Relaxed surfaces of ThLaTeRuAsO2Na (P4/nmm)

Miller indices refer to the conventional cell with roughly a = 4.2 Å, c = 18.3 Å. A slab's termination, or an adsorbate's site, needn't be the most stable one. Unless it was free, the lattice is the bulk crystal's, which may come from another functional.

A (001) slab (2 As, 2 La, 2 Na, 4 O, 2 Ru, 2 Te and 2 Th atoms), relaxed in r2SCAN:
16
Lattice="4.1989 0 0 0 4.1989 0 0 0 33.9348" pbc="T T F"
Na 3.134 2.862 8.496
Te 1.035 0.762 9.792
La 3.134 2.862 11.896
O 3.134 0.762 13.063
O 1.035 2.862 13.063
Th 1.035 0.762 14.291
As 3.134 2.862 15.72
Ru 3.134 0.762 16.969
Ru 1.035 2.862 16.969
As 1.035 0.762 18.218
Th 3.134 2.862 19.647
O 3.134 0.762 20.875
O 1.035 2.862 20.875
La 1.035 0.762 22.042
Te 3.134 2.862 24.146
Na 1.035 0.762 25.442

A (001) slab (2 As, 2 La, 2 Na, 4 O, 2 Ru, 2 Te and 2 Th atoms), relaxed in r2SCAN with the first 8 atoms held:
16
Lattice="4.1989 0 0 0 4.1989 0 0 0 31.7799" pbc="T T F"
O 3.149 1.05 13.064
O 1.05 3.149 13.064
Th 1.05 1.05 14.311
As 3.149 3.149 15.717
Ru 3.149 1.05 16.967
Ru 1.05 3.149 16.967
As 1.05 1.05 18.218
Th 3.149 3.149 19.624
Na 3.149 1.05 7.687
Na 1.05 3.149 7.687
Te 1.05 1.05 10.006
La 3.149 3.149 11.836
O 3.149 1.05 20.582
O 1.05 3.149 20.582
La 1.05 1.05 22.099
Te 3.149 3.149 23.539
